Relaxed crystal structures

TaNi2Pd (P4/nmm), relaxed in r2SCAN:
{"group": "P4/nmm", "origin": 2, "cell": {"a": 3.71, "c": 7.626}, "sites": [["Ni", "2a", 0.75, 0.25, 0], ["Pd", "2b", 0.75, 0.25, 0.5], ["Ta", "2c", 0.25, 0.25, 0.2361], ["Ni", "2c", 0.25, 0.25, 0.7711]]}

Ta8Ni23 (P4/mmm), no spin, relaxed in r2SCAN:
{"group": "P4/mmm", "cell": {"a": 7.148, "c": 7.44}, "sites": [["Ni", "2f", 0, 0.5, 0], ["Ni", "1c", 0.5, 0.5, 0], ["Ta", "4j", 0.2437, 0.2437, 0], ["Ta", "1b", 0, 0, 0.5], ["Ta", "2e", 0, 0.5, 0.5], ["Ta", "1d", 0.5, 0.5, 0.5], ["Ni", "4k", 0.2511, 0.2511, 0.5], ["Ni", "8s", 0.2491, 0, 0.2508], ["Ni", "8t", 0.25, 0.5, 0.2476]]}

Ta8Ni23 (P-4m2), no spin, relaxed in r2SCAN:
{"group": "P-4m2", "cell": {"a": 7.195, "c": 7.349}, "sites": [["Ni", "1b", 0.5, 0.5, 0], ["Ni", "1c", 0.5, 0.5, 0.5], ["Ni", "1d", 0, 0, 0.5], ["Ni", "2g", 0, 0.5, 0.0027], ["Ni", "2g", 0, 0.5, 0.5066], ["Ni", "4h", 0.2524, 0.2524, 0], ["Ni", "4i", 0.2471, 0.2471, 0.5], ["Ta", "4j", 0.2436, 0, 0.241], ["Ta", "4k", 0.2511, 0.5, 0.2518], ["Ni", "4j", 0.2499, 0, 0.7503], ["Ni", "4k", 0.247, 0.5, 0.7479]]}

VNiPd (Pmmn), relaxed in r2SCAN:
{"group": "Pmmn", "origin": 2, "cell": {"a": 2.649, "b": 3.622, "c": 8.026}, "sites": [["Ni", "2a", 0.25, 0.25, 0.0705], ["V", "2a", 0.25, 0.25, 0.7726], ["Pd", "2a", 0.25, 0.25, 0.3985]]}

W3MoNi4Pd4 (Pmmm), relaxed in r2SCAN:
{"group": "Pmmm", "cell": {"a": 2.693, "b": 3.784, "c": 15.918}, "sites": [["W", "1a", 0, 0, 0], ["Ni", "2t", 0.5, 0.5, 0.0793], ["Ni", "2q", 0, 0, 0.1551], ["W", "2t", 0.5, 0.5, 0.233], ["Pd", "2q", 0, 0, 0.3205], ["Pd", "2t", 0.5, 0.5, 0.413], ["Mo", "1c", 0, 0, 0.5]]}

WMo2Ni3Pd3 (Pmmm), relaxed in r2SCAN:
{"group": "Pmmm", "cell": {"a": 2.696, "b": 11.242, "c": 7.993}, "sites": [["Mo", "1a", 0, 0, 0], ["Ni", "2q", 0, 0, 0.3245], ["W", "2p", 0.5, 0.1477, 0.5], ["Ni", "4v", 0.5, 0.1548, 0.1647], ["Mo", "2m", 0, 0.3162, 0], ["Pd", "4u", 0, 0.32, 0.3311], ["Mo", "1h", 0.5, 0.5, 0.5], ["Pd", "2t", 0.5, 0.5, 0.1662]]}

WMo2Ni3Pd3 (Pmmn), relaxed in r2SCAN:
{"group": "Pmmn", "origin": 2, "cell": {"a": 7.996, "b": 4.332, "c": 14.049}, "sites": [["W", "2a", 0.25, 0.25, 0.6457], ["Mo", "4f", 0.5843, 0.25, 0.6453], ["Ni", "2b", 0.25, 0.75, 0.1886], ["Ni", "4f", 0.4149, 0.25, 0.8114], ["Ni", "2a", 0.25, 0.25, 0.9677], ["Ni", "4f", 0.5853, 0.25, 0.969], ["W", "2b", 0.25, 0.75, 0.8748], ["Mo", "4f", 0.4156, 0.25, 0.125], ["Pd", "2a", 0.25, 0.25, 0.2908], ["Pd", "4f", 0.5834, 0.25, 0.2907], ["Pd", "2b", 0.25, 0.75, 0.5351], ["Pd", "4f", 0.416, 0.25, 0.4672]]}
